Relaxed structures from a DFT study of Be on In's site in free-standing monolayer InSe

They can include metastable forms and reference structures, such as a clean host or a free molecule. Learned potentials proposed many of the starting structures, and made any amorphous part.

A slab (BeIn71Se72, charge -1), relaxed in r2SCAN+rVV10:
144
Lattice="24.0428 0 0 -12.0214 20.8217 0 0 0 21" pbc="T T F"
Se 4.008 2.314 7.816
Se 20.036 2.314 7.814
Se -2 5.777 7.831
Se 2.001 5.777 7.83
Se 0 9.253 7.847
Se -8.018 16.201 7.83
Se -4.008 16.195 7.847
Se 4.009 16.196 7.846
Se 8.02 16.201 7.831
Se 12.022 16.194 7.814
Se -6.018 19.666 7.83
Se 6.02 19.667 7.832
Se 0 2.213 7.901
Se 8.013 2.312 7.851
Se 12.022 2.313 7.854
Se 16.03 2.312 7.851
Se 6.009 5.784 7.851
Se 10.017 5.783 7.856
Se 14.026 5.784 7.856
Se 18.035 5.784 7.851
Se -4.008 9.25 7.857
Se 4.008 9.25 7.857
Se 8.014 9.254 7.854
Se 12.022 9.256 7.856
Se 16.029 9.255 7.855
Se -6.015 12.726 7.857
Se -2.004 12.724 7.852
Se 2.005 12.724 7.851
Se 6.015 12.726 7.856
Se 10.018 12.726 7.85
Se 14.026 12.727 7.851
Se 0 16.196 7.851
Se -10.105 19.715 7.903
Se -2.007 19.668 7.858
Se 2.007 19.668 7.856
Se 10.106 19.715 7.897
In 12.022 -0.002 9.13
In -1.975 3.438 9.095
In 1.975 3.438 9.094
In 5.986 3.456 9.114
In 10.012 3.465 9.127
In 14.031 3.465 9.127
In 18.057 3.456 9.113
In -3.989 6.923 9.123
In 0.001 6.923 9.11
In 3.99 6.923 9.122
In 8.007 6.938 9.127
In 12.022 6.941 9.129
In 16.037 6.938 9.127
In -6.009 10.412 9.13
In -2.001 10.407 9.124
In 2.001 10.407 9.124
In 6.01 10.412 9.129
In 10.017 10.419 9.127
In 14.027 10.419 9.127
In -8.02 13.906 9.123
In -4.009 13.885 9.124
In 0 13.881 9.124
In 4.01 13.886 9.123
In 8.021 13.905 9.122
In 12.022 13.91 9.113
In -10.031 17.391 9.095
In -6.026 17.361 9.11
In -2.008 17.351 9.124
In 2.009 17.352 9.123
In 6.026 17.36 9.11
In 10.033 17.394 9.093
In -8.056 20.813 9.095
In -4.032 20.816 9.123
In 4.031 20.816 9.122
In 8.059 20.814 9.093
In -0.002 0 9.561
In 3.913 0.008 11.878
In 20.132 0.009 11.876
In 1.963 3.385 11.877
In 22.08 3.384 11.878
In 5.985 3.456 11.898
In 10.01 3.463 11.911
In 14.033 3.463 11.911
In 18.059 3.455 11.898
In -3.979 6.906 11.909
In 0.001 6.909 11.896
In 3.979 6.905 11.908
In 8.004 6.938 11.911
In 12.022 6.941 11.913
In 16.039 6.938 11.911
In -6.008 10.413 11.915
In -2 10.403 11.908
In 2 10.403 11.908
In 6.008 10.413 11.914
In 10.015 10.421 11.911
In 14.028 10.422 11.911
In -8.03 13.924 11.909
In -4.012 13.888 11.909
In 0.001 13.882 11.91
In 4.013 13.889 11.908
In 8.031 13.923 11.908
In 12.021 13.912 11.898
In -6.038 17.368 11.896
In -2.012 17.353 11.908
In 2.013 17.353 11.908
In 6.039 17.368 11.896
In 10.073 17.431 11.877
In 13.97 17.43 11.877
In -4.052 20.815 11.909
In 0.001 20.819 11.914
In 4.051 20.815 11.908
Be -0.001 0 12.092
Se 0 2.074 13.027
Se -10.226 19.785 13.027
Se 10.225 19.785 13.029
Se 3.999 2.309 13.181
Se 8.003 2.312 13.177
Se 12.022 2.314 13.186
Se 16.04 2.312 13.177
Se 20.044 2.308 13.182
Se -1.981 5.724 13.166
Se 1.982 5.724 13.167
Se 6.003 5.775 13.177
Se 10.014 5.782 13.182
Se 14.028 5.782 13.183
Se 18.039 5.775 13.177
Se -4.002 9.237 13.176
Se 0.001 9.234 13.175
Se 4.002 9.237 13.175
Se 8.014 9.254 13.186
Se 12.022 9.258 13.183
Se 16.029 9.254 13.186
Se -6.023 12.738 13.176
Se -2.006 12.723 13.18
Se 2.007 12.723 13.18
Se 6.023 12.738 13.175
Se 10.022 12.735 13.177
Se 14.021 12.736 13.177
Se -8.055 16.244 13.166
Se -4.024 16.205 13.175
Se 0.001 16.199 13.18
Se 4.025 16.205 13.175
Se 8.056 16.243 13.164
Se 12.021 16.205 13.181
Se -6.073 19.677 13.167
Se -2.021 19.67 13.175
Se 2.021 19.669 13.176
Se 6.074 19.677 13.164

A slab (BeIn71Se72, charge -2, net moment 1 μB), relaxed in r2SCAN+rVV10:
144
Lattice="24.0428 0 0 -12.0214 20.8217 0 0 0 21" pbc="T T F"
Se 4.007 2.314 7.815
Se 8.014 2.312 7.846
Se 16.032 2.313 7.85
Se 20.037 2.316 7.814
Se -1.999 5.775 7.83
Se 2.002 5.777 7.828
Se 6.009 5.785 7.845
Se 0 9.253 7.846
Se 10.019 12.729 7.848
Se 14.026 12.727 7.848
Se -8.019 16.202 7.827
Se -4.007 16.196 7.843
Se 4.011 16.197 7.846
Se 8.023 16.204 7.831
Se 12.025 16.197 7.81
Se -6.019 19.668 7.828
Se 6.02 19.669 7.829
Se 0 2.212 7.895
Se 12.023 2.314 7.853
Se 10.018 5.784 7.854
Se 14.028 5.784 7.855
Se 18.036 5.784 7.85
Se -4.007 9.249 7.857
Se 4.009 9.25 7.856
Se 8.015 9.256 7.852
Se 12.023 9.256 7.852
Se 16.031 9.255 7.852
Se -6.014 12.727 7.855
Se -2.003 12.725 7.85
Se 2.006 12.725 7.851
Se 6.017 12.727 7.854
Se 0.002 16.197 7.85
Se -10.11 19.718 7.895
Se -2.007 19.669 7.855
Se 2.009 19.67 7.857
Se 10.108 19.718 7.9
In 12.022 -0.001 9.13
In -1.973 3.437 9.094
In 1.973 3.438 9.092
In 5.989 3.458 9.109
In 10.013 3.465 9.125
In 14.032 3.466 9.127
In 18.057 3.457 9.114
In -3.988 6.923 9.123
In 0.002 6.924 9.109
In 3.992 6.923 9.121
In 8.007 6.939 9.125
In 12.023 6.942 9.128
In 16.038 6.939 9.127
In -6.009 10.413 9.13
In -2 10.408 9.124
In 2.002 10.407 9.123
In 6.011 10.413 9.129
In 10.019 10.42 9.124
In 14.028 10.419 9.125
In -8.02 13.905 9.12
In -4.009 13.887 9.123
In 0.001 13.883 9.125
In 4.012 13.886 9.124
In 8.022 13.905 9.121
In 12.023 13.912 9.111
In -10.031 17.395 9.089
In -6.024 17.36 9.105
In -2.007 17.352 9.123
In 2.011 17.352 9.124
In 6.027 17.362 9.109
In 10.037 17.394 9.095
In -8.059 20.812 9.091
In -4.031 20.817 9.121
In 4.033 20.818 9.123
In 8.058 20.815 9.093
In 0.001 0.003 9.561
In 3.908 0.005 11.876
In 12.022 -0.002 11.918
In 20.132 0.009 11.879
In 1.962 3.385 11.877
In 22.083 3.384 11.88
In 5.99 3.458 11.897
In 10.011 3.464 11.913
In 14.034 3.465 11.914
In 18.059 3.457 11.901
In -3.977 6.906 11.912
In 0.002 6.909 11.898
In 3.981 6.905 11.91
In 8.005 6.939 11.912
In 12.023 6.942 11.916
In 16.04 6.939 11.914
In -6.006 10.414 11.918
In -1.999 10.404 11.911
In 2.002 10.403 11.911
In 6.009 10.414 11.917
In 10.018 10.423 11.912
In 14.028 10.421 11.913
In -8.03 13.924 11.909
In -4.012 13.89 11.911
In 0.001 13.882 11.914
In 4.015 13.889 11.912
In 8.031 13.923 11.911
In 12.023 13.914 11.899
In -6.036 17.369 11.894
In -2.01 17.354 11.911
In 2.016 17.354 11.912
In 6.041 17.37 11.898
In 10.078 17.433 11.881
In 13.974 17.435 11.875
In -4.052 20.816 11.911
In 4.053 20.817 11.913
Be 0.002 0.001 12.097
Se 0.002 2.071 13.032
Se -10.228 19.786 13.034
Se 10.229 19.79 13.03
Se 4 2.308 13.175
Se 8.003 2.313 13.18
Se 12.022 2.315 13.189
Se 16.042 2.313 13.182
Se 20.047 2.309 13.183
Se -1.978 5.721 13.168
Se 1.983 5.721 13.168
Se 6.004 5.775 13.18
Se 10.014 5.783 13.185
Se 14.029 5.783 13.187
Se 18.042 5.775 13.181
Se -4 9.236 13.18
Se 0.002 9.233 13.178
Se 4.004 9.235 13.178
Se 8.016 9.256 13.188
Se 12.022 9.259 13.187
Se 16.03 9.256 13.19
Se -6.024 12.74 13.179
Se -2.007 12.724 13.184
Se 2.009 12.723 13.184
Se 6.025 12.739 13.181
Se 10.024 12.738 13.179
Se 14.021 12.737 13.177
Se -8.056 16.248 13.165
Se -4.025 16.208 13.177
Se 0.002 16.201 13.184
Se 4.029 16.206 13.179
Se 8.061 16.247 13.165
Se 12.027 16.208 13.182
Se -6.078 19.677 13.165
Se -2.022 19.671 13.179
Se 2.023 19.671 13.18
Se 6.077 19.679 13.169

A slab (BeIn71Se72, charge -2, net moment 1 μB), relaxed in r2SCAN+rVV10:
144
Lattice="24.0428 0 0 -12.0214 20.8217 0 0 0 21" pbc="T T F"
Se 4.006 2.313 7.813
Se 8.013 2.312 7.848
Se 16.03 2.312 7.844
Se 20.036 2.313 7.811
Se -2.001 5.776 7.825
Se 2.001 5.774 7.826
Se 6.009 5.783 7.847
Se 18.035 5.783 7.846
Se 0 9.251 7.845
Se -2.005 12.723 7.849
Se 2.005 12.724 7.848
Se 10.018 12.725 7.844
Se 14.026 12.727 7.848
Se -8.019 16.201 7.825
Se -4.01 16.195 7.847
Se 0 16.195 7.848
Se 4.009 16.196 7.841
Se 8.022 16.2 7.826
Se 12.021 16.194 7.811
Se -6.02 19.666 7.825
Se 6.02 19.668 7.826
Se 0.001 2.209 7.894
Se 12.022 2.313 7.851
Se 10.018 5.783 7.853
Se 14.027 5.783 7.854
Se -4.009 9.248 7.855
Se 4.008 9.248 7.855
Se 8.014 9.254 7.851
Se 12.022 9.255 7.854
Se 16.029 9.254 7.851
Se -6.017 12.725 7.856
Se 6.016 12.725 7.853
Se -10.109 19.718 7.9
Se -2.008 19.668 7.855
Se 2.007 19.668 7.852
Se 10.106 19.715 7.884
In 12.022 -0.001 9.128
In -1.974 3.437 9.086
In 1.974 3.436 9.091
In 5.986 3.456 9.11
In 10.012 3.465 9.125
In 14.031 3.465 9.124
In 18.056 3.455 9.109
In -3.99 6.922 9.12
In 0.001 6.921 9.106
In 3.99 6.922 9.12
In 8.007 6.938 9.125
In 12.022 6.941 9.128
In 16.037 6.938 9.125
In -6.011 10.41 9.13
In -2.002 10.406 9.122
In 2.001 10.406 9.122
In 6.01 10.411 9.128
In 10.017 10.418 9.125
In 14.027 10.419 9.125
In -8.022 13.907 9.121
In -4.01 13.884 9.123
In 0 13.881 9.122
In 4.01 13.886 9.121
In 8.022 13.903 9.118
In 12.02 13.908 9.109
In -10.032 17.392 9.088
In -6.028 17.362 9.107
In -2.008 17.351 9.122
In 2.009 17.351 9.12
In 6.026 17.36 9.104
In 10.031 17.396 9.087
In -8.056 20.812 9.093
In -4.033 20.815 9.12
In 4.03 20.817 9.118
In 8.061 20.81 9.087
In 24.035 -0.001 9.558
In 3.914 0.007 11.878
In 20.138 0.008 11.872
In 1.962 3.383 11.876
In 22.083 3.386 11.87
In 5.986 3.456 11.898
In 10.01 3.463 11.913
In 14.032 3.462 11.912
In 18.056 3.455 11.896
In -3.978 6.904 11.909
In 0.001 6.907 11.895
In 3.978 6.904 11.91
In 8.004 6.937 11.913
In 12.021 6.94 11.916
In 16.038 6.937 11.913
In -6.008 10.412 11.918
In -2.001 10.402 11.91
In 2.001 10.402 11.91
In 6.008 10.412 11.916
In 10.015 10.421 11.912
In 14.027 10.421 11.913
In -8.031 13.926 11.91
In -4.013 13.887 11.911
In 0 13.881 11.912
In 4.014 13.889 11.909
In 8.031 13.922 11.907
In 12.02 13.91 11.897
In -6.039 17.369 11.896
In -2.011 17.353 11.91
In 2.014 17.353 11.909
In 6.041 17.368 11.892
In 10.076 17.436 11.872
In 13.974 17.429 11.873
In -4.053 20.814 11.909
In 0 20.818 11.916
In 4.052 20.815 11.907
Be 24.039 -0.002 12.096
Se -0.001 2.069 13.026
Se -10.23 19.786 13.023
Se 10.227 19.786 13.034
Se 3.998 2.308 13.179
Se 8.001 2.31 13.179
Se 12.021 2.313 13.188
Se 16.041 2.311 13.178
Se 20.047 2.307 13.173
Se -1.98 5.72 13.166
Se 1.981 5.72 13.167
Se 6.002 5.773 13.179
Se 10.013 5.781 13.186
Se 14.029 5.781 13.185
Se 18.041 5.772 13.177
Se -4.002 9.234 13.179
Se 0.001 9.231 13.175
Se 4.002 9.234 13.178
Se 8.014 9.253 13.188
Se 12.021 9.259 13.185
Se 16.028 9.254 13.189
Se -6.025 12.738 13.179
Se -2.007 12.722 13.184
Se 2.008 12.723 13.182
Se 6.025 12.738 13.176
Se 10.022 12.736 13.179
Se 14.02 12.738 13.178
Se -8.056 16.247 13.169
Se -4.027 16.206 13.175
Se 0.001 16.199 13.182
Se 4.028 16.207 13.174
Se 8.06 16.246 13.159
Se 12.021 16.207 13.175
Se -6.076 19.676 13.169
Se -2.023 19.67 13.178
Se 2.023 19.669 13.176
Se 6.079 19.679 13.158

A slab (BeIn71Se72, charge +1), relaxed in HSE06:
144
Lattice="24.2335 0 0 -12.1167 20.9868 0 0 0 21" pbc="T T F"
Se 4.069 2.349 7.821
Se 20.165 2.349 7.821
Se 0 2.504 7.795
Se 12.117 16.289 7.821
Se -9.948 19.735 7.795
Se 9.948 19.735 7.795
Se 8.091 2.331 7.872
Se 12.117 2.329 7.878
Se 16.143 2.331 7.873
Se -2.026 5.835 7.869
Se 2.026 5.835 7.869
Se 6.064 5.841 7.872
Se 10.099 5.831 7.878
Se 14.134 5.831 7.878
Se 18.169 5.841 7.872
Se -4.04 9.331 7.879
Se 0 9.327 7.873
Se 4.04 9.331 7.879
Se 8.076 9.329 7.878
Se 12.117 9.325 7.878
Se 16.158 9.329 7.878
Se -6.055 12.823 7.879
Se -2.019 12.826 7.879
Se 2.019 12.826 7.879
Se 6.056 12.823 7.88
Se 10.09 12.815 7.872
Se 14.143 12.814 7.872
Se -8.076 16.315 7.869
Se -4.039 16.323 7.873
Se 0 16.322 7.879
Se 4.039 16.323 7.873
Se 8.077 16.315 7.869
Se -6.05 19.824 7.869
Se -2.015 19.82 7.879
Se 2.016 19.82 7.88
Se 6.05 19.824 7.87
In 0 0 8.075
In 8.095 0.003 9.133
In 12.117 0.001 9.139
In 16.139 0.003 9.134
In 4.118 0.069 9.137
In 20.116 0.069 9.138
In 2.119 3.532 9.137
In 6.091 3.516 9.118
In 10.108 3.503 9.134
In 14.126 3.503 9.135
In 18.143 3.516 9.118
In 22.115 3.532 9.138
In 0 7.004 9.127
In 4.05 7.009 9.134
In 8.088 7.002 9.135
In 12.117 6.996 9.136
In 16.146 7.002 9.134
In 20.184 7.009 9.134
In -6.059 10.493 9.139
In -2.017 10.496 9.134
In 2.018 10.496 9.134
In 6.06 10.493 9.139
In 10.097 10.482 9.134
In 14.137 10.482 9.134
In -4.036 13.991 9.134
In 0 13.991 9.136
In 4.036 13.992 9.134
In 8.072 13.975 9.134
In 12.117 13.954 9.118
In 16.162 13.975 9.133
In 10.118 17.386 9.137
In 14.116 17.387 9.137
In -6.051 17.485 9.126
In -2.018 17.486 9.134
In 2.018 17.486 9.134
In 6.052 17.485 9.127
In 3.996 0.049 11.931
In 8.062 0.002 11.934
In 12.117 0 11.94
In 16.171 0.002 11.935
In 20.237 0.049 11.931
In 2.04 3.437 11.931
In 22.194 3.437 11.931
In 6.075 3.508 11.922
In 10.104 3.5 11.935
In 14.13 3.5 11.935
In 18.159 3.508 11.923
In -4.032 6.981 11.935
In 0 6.983 11.922
In 4.033 6.981 11.935
In 8.083 7 11.935
In 12.117 6.996 11.937
In 16.151 7 11.935
In -6.058 10.494 11.94
In -2.017 10.49 11.934
In 2.017 10.49 11.934
In 6.058 10.494 11.94
In 10.096 10.487 11.935
In 14.138 10.487 11.934
In -8.087 14.004 11.934
In -4.04 13.995 11.934
In 0 13.991 11.935
In 4.041 13.995 11.934
In 8.087 14.004 11.935
In 12.117 13.972 11.922
In -6.069 17.495 11.922
In -2.023 17.488 11.934
In 2.024 17.488 11.934
In 6.069 17.495 11.923
In 10.161 17.502 11.931
In 14.073 17.502 11.931
Be 0 0 12.732
Se 0 2.14 13.018
Se -10.263 19.917 13.018
Se 10.264 19.917 13.018
Se 4.059 2.343 13.205
Se 8.076 2.333 13.183
Se 12.117 2.331 13.193
Se 16.158 2.333 13.183
Se 20.175 2.343 13.205
Se -2.002 5.775 13.163
Se 2.003 5.775 13.163
Se 6.059 5.827 13.183
Se 10.097 5.829 13.19
Se 14.137 5.829 13.19
Se 18.175 5.827 13.183
Se -4.033 9.315 13.185
Se 0 9.308 13.183
Se 4.034 9.314 13.185
Se 8.077 9.328 13.193
Se 12.117 9.329 13.19
Se 16.157 9.328 13.193
Se -6.067 12.837 13.185
Se -2.022 12.824 13.186
Se 2.022 12.824 13.186
Se 6.067 12.837 13.185
Se 10.1 12.827 13.183
Se 14.134 12.827 13.183
Se -4.056 16.333 13.183
Se 0 16.326 13.186
Se 4.056 16.333 13.183
Se 12.117 16.3 13.205
Se -8.117 16.365 13.162
Se 8.117 16.365 13.163
Se -6.114 19.834 13.162
Se -2.033 19.823 13.185
Se 2.034 19.823 13.185
Se 6.115 19.834 13.163

A slab (BeIn71Se72, net moment 1 μB), relaxed in HSE06:
144
Lattice="24.2335 0 0 -12.1167 20.9868 0 0 0 21" pbc="T T F"
Se 4.055 2.341 7.81
Se 20.179 2.342 7.809
Se -2.02 5.839 7.836
Se 2.02 5.838 7.838
Se -8.07 16.318 7.836
Se 8.07 16.317 7.834
Se 12.118 16.304 7.809
Se -6.051 19.817 7.837
Se 6.049 19.817 7.835
Se 8.083 2.33 7.868
Se 12.117 2.331 7.868
Se 16.151 2.33 7.867
Se 6.059 5.835 7.868
Se 10.097 5.83 7.87
Se 14.136 5.83 7.869
Se 18.175 5.835 7.866
Se -4.04 9.328 7.87
Se 0 9.328 7.864
Se 4.04 9.328 7.87
Se 8.077 9.328 7.868
Se 12.117 9.327 7.869
Se 16.157 9.328 7.867
Se -6.058 12.824 7.87
Se -2.019 12.826 7.866
Se 2.019 12.825 7.865
Se 6.058 12.823 7.869
Se 10.093 12.822 7.866
Se 14.141 12.822 7.866
Se -4.039 16.323 7.864
Se 0 16.323 7.865
Se 4.038 16.323 7.863
Se -2.018 19.822 7.871
Se 2.018 19.822 7.87
Se 0.001 2.293 7.976
Se -10.131 19.84 7.975
Se 10.131 19.841 7.975
In 4.075 0.028 9.097
In 12.116 0.001 9.125
In 20.157 0.028 9.094
In 2.062 3.515 9.098
In 6.055 3.495 9.107
In 10.1 3.497 9.122
In 14.134 3.497 9.122
In 18.179 3.496 9.106
In 22.173 3.516 9.096
In -4.032 6.993 9.117
In 0 6.989 9.106
In 4.032 6.993 9.118
In 8.079 6.997 9.122
In 12.117 6.996 9.123
In 16.155 6.998 9.122
In -6.059 10.493 9.125
In -2.018 10.494 9.119
In 2.019 10.494 9.12
In 6.059 10.493 9.125
In 10.096 10.492 9.121
In 14.138 10.492 9.121
In -8.076 13.999 9.117
In -4.038 13.992 9.12
In 0 13.991 9.12
In 4.038 13.992 9.118
In 8.076 13.998 9.116
In 12.117 13.995 9.105
In 10.103 17.443 9.093
In 14.132 17.444 9.096
In -6.064 17.493 9.106
In -2.019 17.488 9.12
In 2.019 17.488 9.119
In 6.064 17.492 9.104
In -4.045 20.982 9.118
In 4.044 20.982 9.117
In 0 0 9.331
In 4.008 0.046 11.883
In 12.116 0 11.925
In 20.224 0.046 11.88
In 2.043 3.449 11.885
In 22.19 3.448 11.882
In 6.053 3.494 11.909
In 10.098 3.496 11.921
In 14.136 3.495 11.92
In 18.181 3.495 11.909
In -4.019 6.973 11.919
In -0.001 6.971 11.906
In 4.02 6.973 11.921
In 8.076 6.997 11.921
In 12.117 6.996 11.923
In 16.158 6.997 11.92
In -6.058 10.493 11.924
In -2.017 10.489 11.918
In 2.017 10.489 11.918
In 6.058 10.494 11.924
In 10.095 10.494 11.92
In 14.139 10.494 11.92
In -8.088 14.02 11.919
In -4.042 13.996 11.918
In 0 13.991 11.92
In 4.042 13.995 11.917
In 8.088 14.02 11.918
In 12.117 13.997 11.908
In -6.08 17.502 11.906
In -2.024 17.489 11.919
In 2.025 17.489 11.917
In 6.08 17.501 11.904
In 10.151 17.492 11.88
In 14.082 17.493 11.882
In -4.068 20.981 11.92
In 4.068 20.981 11.919
Be 0 0 12.269
Se 0 2.105 12.901
Se -10.294 19.934 12.901
Se 10.294 19.934 12.897
Se 4.047 2.336 13.191
Se 8.072 2.33 13.165
Se 12.117 2.332 13.178
Se 16.162 2.33 13.164
Se 20.187 2.336 13.189
Se -2 5.777 13.16
Se 1.999 5.778 13.161
Se 6.054 5.825 13.165
Se 10.095 5.829 13.174
Se 14.139 5.828 13.174
Se 18.18 5.825 13.164
Se -4.034 9.314 13.167
Se 0 9.307 13.162
Se 4.034 9.314 13.167
Se 8.078 9.328 13.178
Se 12.117 9.331 13.173
Se 16.156 9.328 13.177
Se -6.068 12.836 13.167
Se -2.022 12.824 13.171
Se 2.022 12.824 13.17
Se 6.068 12.837 13.166
Se 10.099 12.832 13.164
Se 14.135 12.831 13.164
Se -4.057 16.333 13.162
Se 0.001 16.325 13.171
Se 4.057 16.334 13.161
Se 12.117 16.314 13.188
Se -8.114 16.366 13.16
Se 8.113 16.367 13.159
Se -6.114 19.83 13.161
Se -2.034 19.823 13.167
Se 2.034 19.823 13.167
Se 6.114 19.83 13.159

A slab (BeIn71Se72, net moment 1 μB), relaxed in HSE06:
144
Lattice="24.2335 0 0 -12.1167 20.9868 0 0 0 21" pbc="T T F"
Se 4.057 2.342 7.81
Se 20.183 2.343 7.808
Se -2.017 5.839 7.836
Se 2.024 5.839 7.835
Se -8.068 16.32 7.836
Se 8.075 16.32 7.835
Se 12.121 16.307 7.809
Se -6.048 19.82 7.835
Se 6.054 19.819 7.835
Se 8.086 2.332 7.865
Se 12.12 2.333 7.866
Se 16.155 2.332 7.866
Se 6.062 5.837 7.865
Se 10.101 5.832 7.868
Se 14.139 5.832 7.868
Se 18.178 5.837 7.866
Se -4.037 9.33 7.869
Se 0.003 9.33 7.863
Se 4.043 9.33 7.869
Se 8.08 9.33 7.866
Se 12.12 9.329 7.868
Se 16.16 9.33 7.866
Se -6.055 12.826 7.869
Se -2.016 12.827 7.864
Se 2.022 12.828 7.864
Se 6.062 12.826 7.869
Se 10.097 12.824 7.866
Se 14.144 12.824 7.866
Se -4.035 16.325 7.863
Se 0.003 16.324 7.864
Se 4.042 16.325 7.863
Se -2.015 19.823 7.869
Se 2.021 19.824 7.869
Se 0.003 2.294 7.98
Se -10.129 19.843 7.98
Se 10.135 19.843 7.982
In 4.079 0.03 9.098
In 12.12 0.003 9.124
In 20.16 0.03 9.097
In 2.065 3.518 9.097
In 6.058 3.497 9.104
In 10.103 3.499 9.12
In 14.138 3.499 9.12
In 18.183 3.497 9.104
In 22.175 3.518 9.098
In -4.028 6.995 9.115
In 0.003 6.991 9.103
In 4.035 6.995 9.115
In 8.082 6.999 9.12
In 12.12 6.998 9.122
In 16.158 6.999 9.121
In -6.056 10.495 9.124
In -2.015 10.496 9.118
In 2.022 10.496 9.118
In 6.062 10.495 9.124
In 10.099 10.494 9.121
In 14.141 10.494 9.121
In -8.073 14.001 9.115
In -4.034 13.994 9.118
In 0.003 13.993 9.119
In 4.041 13.994 9.118
In 8.079 14.001 9.115
In 12.12 13.998 9.104
In 10.106 17.444 9.097
In 14.134 17.445 9.098
In -6.061 17.494 9.103
In -2.016 17.49 9.118
In 2.023 17.49 9.118
In 6.068 17.494 9.103
In -4.041 20.984 9.115
In 4.048 20.983 9.115
In 0.003 0.002 9.339
In 4.013 0.047 11.884
In 12.12 0.001 11.923
In 20.227 0.048 11.884
In 2.047 3.452 11.884
In 6.056 3.497 11.907
In 10.101 3.497 11.919
In 14.139 3.497 11.919
In 18.185 3.497 11.907
In 22.193 3.452 11.884
In -4.016 6.975 11.918
In 0.004 6.973 11.904
In 4.023 6.975 11.917
In 8.079 6.999 11.919
In 12.12 6.998 11.922
In 16.161 6.999 11.919
In -6.054 10.496 11.924
In -2.014 10.491 11.917
In 2.021 10.491 11.917
In 6.061 10.496 11.923
In 10.099 10.496 11.919
In 14.142 10.496 11.919
In -8.084 14.021 11.918
In -4.038 13.997 11.917
In 0.004 13.993 11.919
In 4.045 13.997 11.917
In 8.091 14.022 11.918
In 12.12 14 11.907
In -6.076 17.504 11.904
In -2.021 17.491 11.917
In 2.028 17.492 11.917
In 6.084 17.504 11.904
In 10.155 17.492 11.884
In 14.086 17.494 11.884
In -4.065 20.983 11.917
In 4.072 20.983 11.917
Be 0.005 0.003 12.261
Se 0.004 2.107 12.899
Se -10.29 19.937 12.899
Se 10.298 19.937 12.896
Se 4.051 2.339 13.19
Se 8.075 2.332 13.163
Se 12.12 2.333 13.176
Se 16.166 2.332 13.163
Se 20.19 2.339 13.191
Se -1.996 5.781 13.16
Se 2.003 5.78 13.16
Se 6.057 5.827 13.163
Se 10.098 5.83 13.172
Se 14.142 5.83 13.172
Se 18.183 5.827 13.163
Se -4.03 9.316 13.166
Se 0.004 9.308 13.161
Se 4.037 9.316 13.165
Se 8.081 9.33 13.176
Se 12.12 9.332 13.172
Se 16.159 9.33 13.176
Se -6.064 12.839 13.166
Se -2.018 12.826 13.17
Se 2.025 12.826 13.17
Se 6.071 12.839 13.166
Se 10.102 12.834 13.163
Se 14.138 12.834 13.163
Se -4.054 16.336 13.161
Se 0.004 16.328 13.17
Se 4.061 16.336 13.16
Se 12.121 16.315 13.192
Se -8.109 16.368 13.16
Se 8.116 16.368 13.16
Se -6.109 19.831 13.16
Se -2.031 19.825 13.165
Se 2.038 19.826 13.165
Se 6.116 19.831 13.16
